Relaxed point defects in Pd2P2O7 (C2/c)

Each is one defect in a periodic cell, named by the atoms that it adds and removes. Nearby atoms may have rearranged, and its site needn't be the most stable one. Unless it was free, the lattice is the bulk crystal's, which may come from another functional.

O in place of one P atom (O43P11Pd12, charge -1, atomic moments summing to 1.8 μB), loosely relaxed in r2SCAN:
66
Lattice="-1.0732 5.3217 7.9427 5.5226 -2.6608 7.9384 6.5959 7.9825 -0.0043" pbc="T T T"
O 1.393 1.394 0.326
O 3.826 5.708 1.694
P 4.878 4.654 1.838
O 6.293 5.392 1.983
O 2.319 2.696 2.541
O 1.246 1.866 2.635
O 4.679 3.964 3.226
O 1.24 1.085 3.787
Pd 2.758 3.862 4.014
Pd 6.137 8.11 4.054
O 4.481 1.629 4.645
O 4.512 7.036 4.625
O 0.827 3.956 4.728
O 7.446 6.658 4.71
O 3.36 -0.448 5.617
O 3.29 5.017 5.573
P 4.361 6.041 5.748
P 4.384 0.636 5.781
O 5.767 5.27 5.909
O 5.775 10.576 5.991
P 0.622 3.29 6.122
P 7.191 5.981 6.098
O 1.664 2.228 6.274
O 8.23 4.919 6.271
O 4.143 1.278 7.175
O 7.138 1.655 7.155
O 4.131 6.675 7.161
O 7.062 6.97 7.227
O 0.551 4.254 7.27
Pd 2.136 6.597 7.832
Pd 5.538 2.592 7.936
Pd -0.949 5.397 7.949
Pd 5.48 7.988 7.925
Pd 8.778 9.216 7.936
Pd 8.816 4.001 7.951
O 3.949 3.603 8.622
O 3.899 8.998 8.637
O 6.889 3.976 8.652
O 10.743 6.445 8.742
O 6.837 9.324 8.655
O 2.753 5.65 9.532
O 9.088 8.121 9.543
P 3.811 4.614 9.729
P 10.502 7.549 9.79
O 4.931 0.637 9.91
O 5.234 5.351 9.895
P 6.67 4.635 10.059
P 6.649 9.986 10.054
O 7.718 5.685 10.224
O 7.683 11.058 10.203
O 3.595 3.965 11.142
O 6.555 3.629 11.176
O 10.302 6.802 11.225
O 6.556 9.015 11.202
Pd 4.977 2.619 11.886
Pd 1.687 3.98 11.888
Pd 8.347 6.683 11.871
Pd 4.992 7.967 11.877
O 6.384 6.656 12.564
O 9.987 9.667 12.669
O 8.842 7.603 13.592
O 4.749 5.256 13.827
P 9.884 8.663 13.789
P 6.166 5.992 13.965
O 7.224 4.938 14.084
O 9.675 9.329 15.19

O in place of one P atom (O43P11Pd12, charge -3), loosely relaxed in r2SCAN:
66
Lattice="-1.0732 5.3217 7.9427 5.5226 -2.6608 7.9384 6.5959 7.9825 -0.0043" pbc="T T T"
O 1.37 1.468 0.351
O 3.864 5.732 1.712
P 4.91 4.671 1.85
O 6.329 5.413 1.972
O 2.421 2.576 2.628
O 1.212 1.995 2.697
O 4.733 3.99 3.233
O 1.264 0.829 3.587
Pd 2.768 3.852 4.02
Pd 6.125 8.084 4.028
O 4.494 1.652 4.642
O 0.796 3.962 4.736
O 7.415 6.609 4.696
O 4.471 7.052 4.703
O 3.352 -0.428 5.597
O 3.272 5.018 5.651
P 4.381 0.649 5.763
P 4.333 6.043 5.806
O 5.746 5.252 5.931
O 5.764 10.567 6.001
P 0.614 3.291 6.119
P 7.173 5.953 6.085
O 1.645 2.208 6.232
O 8.206 4.882 6.259
O 7.128 1.668 7.127
O 4.132 1.287 7.153
O 4.16 6.662 7.228
O 7.076 6.946 7.216
O 0.563 4.223 7.286
Pd 5.528 2.587 7.941
Pd -0.942 5.423 7.932
Pd 2.126 6.627 7.874
Pd 5.499 7.985 7.933
Pd 8.768 9.213 7.909
Pd 8.817 3.989 7.955
O 3.948 3.611 8.637
O 3.919 9.022 8.644
O 6.847 9.348 8.632
O 6.885 3.96 8.67
O 10.737 6.502 8.716
O 9.04 8.117 9.525
O 2.757 5.648 9.574
P 3.811 4.619 9.748
P 10.481 7.591 9.762
O 4.844 0.736 9.86
O 5.242 5.353 9.905
P 6.677 10.003 10.034
P 6.673 4.63 10.069
O 7.721 5.684 10.212
O 7.723 11.06 10.178
O 6.562 3.641 11.195
O 3.611 3.962 11.156
O 10.308 6.838 11.197
O 6.595 9.025 11.176
Pd 4.964 2.615 11.906
Pd 1.683 3.994 11.87
Pd 8.36 6.68 11.861
Pd 5.026 7.975 11.868
O 6.396 6.64 12.56
O 9.962 9.64 12.664
O 8.842 7.577 13.598
O 4.739 5.261 13.805
P 9.874 8.65 13.796
P 6.164 5.975 13.964
O 7.221 4.932 14.086
O 9.657 9.318 15.182

O in place of one P atom (O43P11Pd12, charge -2, atomic moments summing to 0.9 μB), loosely relaxed in r2SCAN:
66
Lattice="-1.0732 5.3217 7.9427 5.5226 -2.6608 7.9384 6.5959 7.9825 -0.0043" pbc="T T T"
O 1.377 1.444 0.385
O 3.854 5.728 1.705
P 4.901 4.668 1.845
O 6.32 5.407 1.974
O 2.437 2.577 2.599
O 1.229 1.971 2.651
O 4.719 3.982 3.229
O 1.27 0.84 3.564
Pd 2.765 3.858 4.004
Pd 6.132 8.086 4.019
O 4.499 1.638 4.639
O 0.805 3.961 4.728
O 7.43 6.619 4.7
O 4.483 7.068 4.697
O 3.359 -0.437 5.603
O 3.268 5.027 5.619
P 4.385 0.643 5.769
P 4.334 6.047 5.79
O 5.745 5.262 5.925
O 5.769 10.574 6.003
P 0.617 3.298 6.118
P 7.172 5.966 6.092
O 1.651 2.221 6.239
O 8.208 4.898 6.275
O 7.127 1.672 7.14
O 4.134 1.288 7.157
O 4.138 6.661 7.218
O 7.059 6.961 7.219
O 0.555 4.246 7.277
Pd 5.531 2.592 7.937
Pd 2.128 6.625 7.888
Pd 5.482 7.985 7.934
Pd 8.766 9.213 7.911
Pd 8.816 3.998 7.958
Pd -0.948 5.421 7.961
O 3.949 3.602 8.63
O 3.911 9.019 8.637
O 6.837 9.336 8.635
O 6.889 3.964 8.666
O 10.736 6.488 8.722
O 9.044 8.109 9.52
O 2.753 5.636 9.56
P 3.814 4.608 9.742
P 10.482 7.587 9.769
O 4.856 0.722 9.866
O 5.239 5.348 9.901
P 6.667 9.991 10.039
P 6.673 4.632 10.069
O 7.721 5.684 10.219
O 7.714 11.047 10.19
O 6.559 3.637 11.191
O 3.608 3.957 11.152
O 10.307 6.831 11.202
O 6.576 9.014 11.183
Pd 4.973 2.616 11.899
Pd 1.69 3.977 11.881
Pd 8.358 6.686 11.864
Pd 5.014 7.97 11.868
O 6.393 6.644 12.564
O 9.979 9.661 12.677
O 8.843 7.596 13.595
O 4.746 5.257 13.823
P 9.881 8.659 13.798
P 6.164 5.988 13.969
O 7.219 4.941 14.111
O 9.667 9.324 15.193

Pd in place of one O atom (O41P12Pd13, charge +2), loosely relaxed in r2SCAN:
66
Lattice="-1.0732 5.3217 7.9427 5.5226 -2.6608 7.9384 6.5959 7.9825 -0.0043" pbc="T T T"
Pd 6.606 7.962 0.052
O 1.404 1.318 0.771
O 3.877 5.738 1.664
P 4.897 4.652 1.798
O 6.332 5.35 1.973
P 1.258 2.148 2.097
O 2.139 3.39 2.079
O 4.649 3.975 3.199
Pd 2.722 4.069 3.883
Pd 1.913 1.19 3.971
Pd 6.123 7.989 4.004
O 4.4 1.643 4.648
O 4.448 6.905 4.592
O 0.818 4.026 4.701
O 7.427 6.573 4.651
O 3.219 -0.335 5.607
O 3.319 4.845 5.623
P 4.343 5.945 5.749
P 4.349 0.66 5.807
O 5.775 5.225 5.926
O 5.748 10.629 5.91
P 0.577 3.342 6.096
P 7.188 5.938 6.087
O 1.59 2.215 6.214
O 8.252 4.903 6.257
O 4.121 6.638 7.14
O 4.133 1.32 7.199
O 7.072 1.634 7.195
O 7.08 6.986 7.162
O 0.518 4.286 7.262
Pd 5.517 2.652 7.943
Pd 8.814 3.991 7.94
Pd 2.223 6.639 7.905
Pd 5.498 7.969 7.89
Pd 8.807 9.286 7.935
O 3.927 8.981 8.612
O 3.934 3.654 8.662
O 6.896 3.983 8.668
O 10.562 6.316 8.688
O 6.894 9.271 8.662
O 2.805 5.755 9.593
O 9.422 8.39 9.625
P 3.836 4.676 9.763
P 10.443 7.305 9.819
O 5.261 5.38 9.924
O 5.28 0.033 10.01
P 6.684 4.648 10.073
P 6.665 9.929 10.064
O 7.742 5.696 10.238
O 7.734 10.983 10.22
O 6.557 3.655 11.204
O 3.578 4.04 11.183
O 10.231 6.67 11.232
O 6.552 8.942 11.2
Pd 4.953 2.701 11.918
Pd 8.278 6.651 11.911
Pd 4.946 7.962 11.884
Pd 8.258 11.905 11.894
O 6.331 6.622 12.607
O 9.94 9.734 12.645
O 8.798 7.638 13.572
P 9.844 8.696 13.742
O 4.67 5.243 13.855
P 6.118 5.965 14.011
O 7.137 4.88 14.174
O 9.662 9.325 15.168

Pd in place of one O atom (O41P12Pd13, charge +1, atomic moments summing to 0.9 μB), relaxed in r2SCAN:
66
Lattice="-1.0732 5.3217 7.9427 5.5226 -2.6608 7.9384 6.5959 7.9825 -0.0043" pbc="T T T"
Pd 6.607 7.983 0.038
O 1.396 1.352 0.763
O 3.88 5.736 1.669
P 4.902 4.651 1.796
O 6.334 5.355 1.97
P 1.242 2.144 2.115
O 2.122 3.389 2.084
O 4.652 3.968 3.19
Pd 2.728 4.057 3.892
Pd 1.829 1.186 3.982
Pd 6.127 7.986 4.008
O 4.4 1.632 4.644
O 4.442 6.88 4.589
O 0.817 4.039 4.71
O 7.434 6.56 4.658
O 3.235 -0.354 5.621
O 3.33 4.827 5.635
P 4.35 0.655 5.805
P 4.343 5.936 5.751
O 5.777 5.215 5.936
O 5.757 10.629 5.922
P 0.584 3.349 6.101
P 7.189 5.933 6.09
O 1.597 2.227 6.224
O 8.249 4.892 6.259
O 4.121 6.631 7.141
O 4.134 1.321 7.195
O 7.074 1.64 7.188
O 7.085 6.972 7.173
O 0.518 4.293 7.267
Pd 5.516 2.657 7.934
Pd 8.816 3.987 7.943
Pd 2.218 6.648 7.909
Pd 5.5 7.964 7.892
Pd 8.809 9.289 7.933
O 3.93 8.991 8.601
O 3.939 3.662 8.659
O 6.893 3.984 8.669
O 10.554 6.327 8.675
O 6.891 9.27 8.663
O 2.809 5.754 9.595
O 9.409 8.386 9.618
P 3.838 4.677 9.765
P 10.447 7.316 9.811
O 5.262 5.384 9.93
O 5.272 0.063 9.966
P 6.685 4.648 10.073
P 6.664 9.928 10.063
O 7.74 5.697 10.236
O 7.733 10.978 10.223
O 6.559 3.654 11.203
O 3.584 4.034 11.181
O 10.243 6.681 11.222
O 6.546 8.947 11.202
Pd 4.953 2.698 11.92
Pd 8.289 6.653 11.908
Pd 4.943 7.958 11.885
Pd 8.263 11.92 11.888
O 6.334 6.622 12.602
O 9.944 9.722 12.644
O 8.813 7.629 13.577
P 9.851 8.692 13.748
O 4.674 5.241 13.854
P 6.118 5.97 14.007
O 7.136 4.885 14.17
O 9.666 9.324 15.17

Pd in place of one P atom (O42P11Pd13, charge -3), loosely relaxed in r2SCAN:
66
Lattice="-1.0732 5.3217 7.9427 5.5226 -2.6608 7.9384 6.5959 7.9825 -0.0043" pbc="T T T"
O 1.394 1.47 0.516
O 4 5.865 1.725
P 4.946 4.71 1.84
O 2.323 3.73 2.156
Pd 1.552 2.048 2.538
O 7.506 8.314 2.977
O 4.773 4.081 3.256
Pd 2.707 -1.273 3.912
Pd 2.795 4.163 3.932
Pd 5.961 7.835 3.939
O 4.469 1.714 4.657
O 0.825 4.011 4.712
O 7.342 6.511 4.736
O 4.332 6.879 4.852
O 3.279 -0.333 5.59
P 4.35 0.697 5.768
O 3.329 4.759 5.858
O 5.782 10.59 5.942
P 4.312 5.876 5.96
P 0.631 3.309 6.087
O 5.75 5.149 6.057
P 7.164 5.892 6.133
O 1.637 2.199 6.182
O 8.218 4.83 6.279
O 7.106 1.68 7.133
O 4.142 1.319 7.178
O 0.573 4.232 7.263
O 7.09 6.881 7.271
O 4.163 6.552 7.359
Pd -0.949 5.412 7.947
Pd 2.15 6.638 7.91
Pd 8.794 9.247 7.889
Pd 5.535 2.598 7.981
Pd 8.851 3.999 7.969
Pd 5.512 7.95 7.966
O 6.888 9.318 8.613
O 3.946 3.594 8.719
O 6.911 3.952 8.708
O 10.678 6.466 8.653
O 3.932 9.035 8.655
O 9.159 8.228 9.549
O 2.766 5.676 9.617
P 3.818 4.636 9.798
P 10.481 7.475 9.786
O 5.247 5.373 9.908
O 5.325 10.719 9.886
O 5.018 0.443 10.029
P 6.722 9.975 10.021
P 6.676 4.654 10.081
O 7.709 5.725 10.198
O 7.786 11.009 10.179
O 10.194 6.661 11.142
O 6.563 3.71 11.244
O 3.62 4.02 11.219
O 6.617 8.983 11.153
Pd 4.966 2.655 11.914
Pd 8.311 6.664 11.867
Pd 5.019 8.008 11.881
O 6.363 6.635 12.577
O 9.956 9.65 12.631
O 8.855 7.579 13.583
O 4.692 5.278 13.816
P 9.881 8.657 13.763
P 6.128 5.977 13.98
O 7.158 4.911 14.127
O 9.684 9.32 15.157

Pd in place of one P atom (O42P11Pd13, charge -2, atomic moments summing to 0.9 μB), loosely relaxed in r2SCAN:
66
Lattice="-1.0732 5.3217 7.9427 5.5226 -2.6608 7.9384 6.5959 7.9825 -0.0043" pbc="T T T"
O 1.381 1.462 0.471
O 4 5.856 1.713
P 4.949 4.705 1.842
O 2.261 3.798 2.161
Pd 1.443 2.098 2.436
O 7.451 8.31 2.869
O 4.752 4.076 3.258
Pd 2.786 4.149 3.943
Pd 9.321 6.668 3.941
Pd 5.964 7.814 3.905
O 4.463 1.687 4.654
O 0.831 4.02 4.722
O 7.382 6.53 4.718
O 4.35 6.907 4.858
O 3.299 -0.362 5.612
P 4.359 0.681 5.777
O 3.349 4.771 5.847
O 5.787 10.582 5.937
O 5.773 5.181 6.044
P 4.327 5.893 5.955
P 0.632 3.3 6.094
P 7.186 5.921 6.126
O 1.641 2.192 6.189
O 8.239 4.863 6.287
O 4.15 1.322 7.182
O 7.101 1.695 7.15
O 7.098 6.928 7.248
O 0.572 4.216 7.279
O 4.166 6.56 7.362
Pd -0.956 5.381 7.945
Pd 2.156 6.641 7.918
Pd 8.811 9.256 7.896
Pd 5.528 2.621 7.972
Pd 8.85 4.005 7.969
Pd 5.518 7.954 7.972
O 10.681 6.456 8.632
O 6.904 9.304 8.634
O 3.933 3.596 8.716
O 6.901 3.964 8.706
O 3.941 9.017 8.668
O 2.736 5.668 9.618
O 9.249 8.286 9.571
P 3.802 4.636 9.796
P 10.492 7.422 9.792
O 5.224 5.379 9.907
O 5.327 10.71 9.897
P 6.721 9.959 10.041
O 5.086 0.349 10.079
P 6.656 4.665 10.081
O 7.684 5.744 10.197
O 7.793 10.985 10.214
O 10.175 6.608 11.123
O 3.605 4.019 11.22
O 6.598 8.967 11.172
O 6.548 3.728 11.252
Pd 4.966 2.664 11.921
Pd 8.295 6.659 11.869
Pd 4.999 8.002 11.892
O 6.356 6.646 12.589
O 9.971 9.64 12.62
O 8.856 7.576 13.575
O 4.706 5.275 13.836
P 9.887 8.649 13.756
P 6.134 5.992 13.996
O 7.182 4.942 14.149
O 9.688 9.315 15.151

P in place of one O atom (O41P13Pd12, charge +1), loosely relaxed in r2SCAN:
66
Lattice="-1.0732 5.3217 7.9427 5.5226 -2.6608 7.9384 6.5959 7.9825 -0.0043" pbc="T T T"
P 1.456 1.148 0.642
O 3.802 5.643 1.628
P 4.885 4.634 1.843
O 6.288 5.413 1.946
P 1.052 2.234 2.436
O 2.078 3.313 2.42
O 4.671 4.041 3.279
O 0.997 1.244 3.563
Pd 6.041 2.702 3.971
Pd 6.061 7.997 4.023
Pd 2.775 4.117 4.082
O 4.525 6.854 4.573
O 4.48 1.652 4.682
O 7.471 6.687 4.705
O 0.828 4.052 4.783
O 3.36 -0.437 5.641
P 4.379 0.646 5.798
O 3.405 4.917 5.772
P 4.476 5.97 5.798
O 5.755 10.517 5.865
O 5.885 5.245 5.951
P 0.572 3.251 6.102
P 7.291 6.001 6.105
O 1.639 2.212 6.245
O 8.335 4.939 6.237
O 4.294 6.723 7.145
O 4.157 1.281 7.213
O 7.108 1.598 7.233
O 7.184 6.988 7.236
O 0.423 4.138 7.311
Pd 2.318 6.705 7.846
Pd 5.516 2.638 7.914
Pd 8.788 3.922 7.895
Pd 8.814 9.307 7.937
Pd 5.447 13.204 7.926
Pd 5.607 8.001 7.955
O 3.939 3.672 8.613
O 6.879 3.965 8.636
O 10.553 6.375 8.65
O 3.971 8.897 8.721
O 6.912 9.359 8.684
O 2.846 5.773 9.58
O 9.303 8.365 9.632
P 3.85 4.664 9.743
P 10.356 7.321 9.803
O 5.271 5.375 9.901
O 5.147 0.167 10.038
P 6.678 4.627 10.041
P 6.653 10.037 10.072
O 7.738 5.673 10.18
O 7.668 11.132 10.208
O 3.6 4.001 11.14
O 6.551 3.648 11.184
O 10.171 6.612 11.179
O 6.542 9.063 11.216
Pd 4.957 2.674 11.917
Pd 1.694 4.018 11.892
Pd 8.248 6.611 11.857
O 6.335 6.678 12.599
O 9.967 9.624 12.605
O 8.806 7.521 13.516
P 9.844 8.582 13.688
O 4.744 5.239 13.872
P 6.154 5.996 13.986
O 7.244 4.958 14.098
O 9.603 9.18 15.111

P in place of one O atom (O41P13Pd12, charge -1), loosely relaxed in r2SCAN:
66
Lattice="-1.0732 5.3217 7.9427 5.5226 -2.6608 7.9384 6.5959 7.9825 -0.0043" pbc="T T T"
Pd 6.558 7.872 0.11
P 1.247 1.597 0.334
O 3.809 5.641 1.639
P 4.891 4.63 1.847
O 6.301 5.403 1.965
P 1.099 2.131 2.364
O 2.11 3.242 2.488
O 4.666 4.048 3.28
O 1.026 1.166 3.536
Pd 6.029 2.694 3.921
Pd 2.768 -1.305 3.953
Pd 6.064 7.994 4.033
Pd 2.765 4.086 4.122
O 4.411 1.718 4.639
O 4.524 6.846 4.613
O 7.474 6.667 4.699
O 0.844 4.086 4.886
O 3.334 -0.389 5.619
P 4.363 0.69 5.743
O 3.431 4.892 5.806
P 4.49 5.953 5.831
O 5.909 5.208 5.929
O 5.778 10.515 5.907
P 7.301 5.974 6.093
P 0.594 3.255 6.189
O 8.357 4.926 6.232
O 1.645 2.181 6.255
O 7.096 1.787 6.992
O 4.171 1.298 7.173
O 4.353 6.669 7.185
O 7.193 6.961 7.226
O 0.462 4.072 7.433
Pd 2.274 6.677 7.847
Pd 5.516 2.65 7.875
Pd 8.794 3.91 7.903
Pd 5.625 7.985 7.956
Pd 8.838 9.298 7.954
O 6.863 3.98 8.62
O 3.932 3.576 8.679
O 10.549 6.416 8.709
O 3.99 8.901 8.725
O 6.926 9.341 8.696
O 2.758 5.668 9.567
O 9.337 8.41 9.688
P 3.8 4.623 9.756
O 5.223 5.361 9.88
P 10.397 7.361 9.86
P 6.642 4.635 10.024
O 7.692 5.693 10.148
P 6.664 10.024 10.075
O 5.15 0.175 10.193
O 7.694 11.096 10.225
O 6.535 3.65 11.16
O 3.603 3.983 11.176
O 10.167 6.607 11.216
O 6.551 9.048 11.216
Pd 8.254 6.614 11.824
Pd 4.964 2.669 11.973
O 6.333 6.658 12.458
O 9.978 9.637 12.689
O 8.833 7.498 13.492
O 4.725 5.313 13.707
P 9.859 8.561 13.744
P 6.152 6.033 13.884
O 7.244 5.023 14.041
O 9.602 9.08 15.175

P in place of one O atom (O41P13Pd12, charge -3), relaxed in r2SCAN:
66
Lattice="-1.0732 5.3217 7.9427 5.5226 -2.6608 7.9384 6.5959 7.9825 -0.0043" pbc="T T T"
O 1.415 1.304 0.799
O 3.843 5.737 1.764
P 4.894 4.686 1.903
O 6.314 5.426 2.004
P 1.314 1.924 2.255
O 2.528 2.799 2.45
O 1.127 0.881 3.342
O 4.739 4.054 3.319
Pd 6.062 7.923 3.949
Pd 6.068 2.664 3.995
Pd 2.834 3.951 4.059
O 4.469 6.908 4.633
O 7.422 6.552 4.663
O 4.48 1.693 4.756
O 0.958 3.966 4.77
O 3.312 -0.432 5.546
O 3.301 4.946 5.718
P 4.322 0.645 5.841
P 4.359 5.987 5.819
O 5.773 5.247 5.994
O 5.839 10.595 5.971
P 0.683 3.331 6.121
P 7.197 5.978 6.096
O 1.688 2.231 6.316
O 8.254 4.95 6.324
O 7.142 1.703 7.137
O 7.061 7.053 7.143
O 4.014 1.181 7.228
O 4.133 6.737 7.163
O 0.559 4.286 7.29
Pd 2.213 6.715 7.923
Pd 5.48 8.022 7.929
Pd 8.73 9.207 7.932
Pd 8.825 4.037 8.021
Pd 5.558 13.234 8.018
O 3.884 3.929 8.546
O 10.492 6.175 8.644
O 6.939 4.197 8.698
O 3.914 9.003 8.73
O 6.813 9.344 8.654
Pd 5.886 2.256 8.801
O 9.035 8.056 9.532
O 2.853 5.995 9.643
P 3.824 4.832 9.711
P 10.271 7.214 9.725
O 5.262 5.54 9.925
P 5.239 0.625 9.968
P 6.691 4.81 10.12
P 6.658 10.002 10.056
O 7.709 11.055 10.147
O 7.684 5.947 10.227
Pd 4.583 2.252 11.143
O 3.561 4.182 11.108
O 10.18 6.592 11.178
O 6.571 9.026 11.197
O 6.624 3.866 11.252
Pd 1.689 4.015 11.824
Pd 8.286 6.667 11.966
O 6.329 6.633 12.617
O 9.919 9.703 12.825
O 8.935 7.482 13.706
P 9.907 8.619 13.837
O 4.684 5.252 13.917
P 6.111 5.978 14.028
O 7.113 4.866 14.139
O 9.713 9.197 15.287

P in place of one O atom (O41P13Pd12, charge -2, atomic moments summing to 0.9 μB), loosely relaxed in r2SCAN:
66
Lattice="-1.0732 5.3217 7.9427 5.5226 -2.6608 7.9384 6.5959 7.9825 -0.0043" pbc="T T T"
O 1.41 1.309 0.789
O 3.842 5.74 1.727
P 4.896 4.692 1.884
O 6.312 5.436 1.995
P 1.319 1.957 2.227
O 2.54 2.816 2.422
O 1.067 0.951 3.331
O 4.745 4.057 3.305
Pd 6.069 2.668 4.006
Pd 6.045 7.943 3.961
Pd 2.854 3.943 4.054
O 4.47 6.917 4.644
O 7.409 6.585 4.655
O 4.483 1.695 4.763
O 0.979 3.953 4.766
O 3.289 -0.422 5.559
O 3.321 4.928 5.717
P 4.31 0.648 5.846
P 4.372 5.978 5.821
O 5.745 -0.075 5.993
O 5.79 5.245 5.982
O 5.835 10.6 5.95
P 0.683 3.325 6.117
P 7.205 5.993 6.089
O 1.679 2.221 6.326
O 8.277 4.972 6.291
O 3.998 1.183 7.233
O 7.172 1.616 7.227
O 4.145 6.706 7.177
O 7.066 7.049 7.152
O 0.549 4.294 7.275
Pd 2.218 6.685 7.909
Pd 5.482 8.016 7.933
Pd 8.716 9.207 7.944
Pd 8.838 4.056 7.981
Pd 5.559 13.249 8.002
O 6.941 4.242 8.633
Pd 5.803 2.317 8.7
O 3.94 3.814 8.676
O 10.528 6.215 8.687
O 3.918 9.004 8.715
O 6.808 9.348 8.658
O 2.84 5.932 9.616
O 9.018 8.074 9.565
P 3.838 4.811 9.773
P 10.258 7.246 9.759
O 5.269 5.545 9.933
P 5.24 0.683 9.95
P 6.687 4.787 10.077
P 6.653 10.007 10.062
O 7.713 11.053 10.164
O 7.705 5.879 10.282
O 6.568 3.752 11.139
Pd 4.677 2.315 11.205
O 3.577 4.226 11.195
O 10.18 6.625 11.212
O 6.56 9.028 11.202
Pd 1.677 4.03 11.84
Pd 8.276 6.658 11.999
O 6.328 6.638 12.667
O 9.903 9.639 12.716
O 8.918 7.482 13.715
P 9.905 8.614 13.797
O 7.107 4.824 14.127
P 6.107 5.944 14.059
O 9.712 9.246 15.224

P in place of one Pd atom (O42P13Pd11, charge +1), loosely relaxed in r2SCAN:
66
Lattice="-1.0732 5.3217 7.9427 5.5226 -2.6608 7.9384 6.5959 7.9825 -0.0043" pbc="T T T"
O 1.486 1.446 0.732
O 3.865 5.714 1.676
P 4.902 4.646 1.859
O 6.336 5.371 1.98
P 1.21 2.027 2.122
O 2.069 3.226 2.392
O 1.084 1.048 3.27
O 4.657 4.018 3.27
Pd 6.058 2.69 3.963
Pd 6.122 7.945 3.984
Pd 2.725 4.063 4.073
O 4.442 1.685 4.61
O 7.481 6.638 4.727
O 4.527 6.957 4.686
O 0.81 4.235 4.985
O 3.349 -0.383 5.636
O 3.359 4.933 5.724
P 4.37 0.712 5.755
P 4.411 5.991 5.838
O 5.823 5.246 5.979
O 5.801 10.606 6.016
P 7.233 5.98 6.125
P 0.489 3.529 6.317
O 8.272 4.909 6.288
O 1.646 2.747 6.766
O 4.122 1.376 7.153
O 7.112 1.748 7.182
O 4.19 6.669 7.226
O 7.127 6.976 7.247
O -0.083 4.516 7.425
Pd 5.499 2.676 7.924
Pd 8.788 3.953 7.946
Pd 2.268 6.731 7.949
Pd 5.551 7.967 7.988
Pd 8.841 9.246 7.952
O 3.916 3.663 8.646
O 6.883 3.946 8.712
O 3.95 8.968 8.68
O 6.946 9.248 8.75
O 11.118 5.649 8.869
O 9.426 7.623 8.99
O 2.789 5.75 9.608
P 10.565 6.96 9.646
O 5.206 -0.076 9.795
P 3.816 4.676 9.754
O 5.243 5.391 9.904
P 6.647 4.655 10.087
P 6.686 9.981 10.113
O 7.708 5.708 10.196
O 7.729 11.051 10.228
O 10.22 6.459 11.06
O 3.596 4.013 11.16
O 6.533 3.729 11.274
O 6.585 9.04 11.286
Pd 1.703 4.001 11.909
Pd 8.294 6.589 11.859
Pd 4.946 2.726 11.956
O 9.991 9.525 12.489
O 6.393 6.687 12.601
O 8.882 7.488 13.58
P 9.88 8.578 13.642
O 4.734 5.355 13.849
P 6.164 6.053 14.019
O 7.202 4.992 14.206
O 9.641 9.401 15.018
P 4.074 2.827 15.308
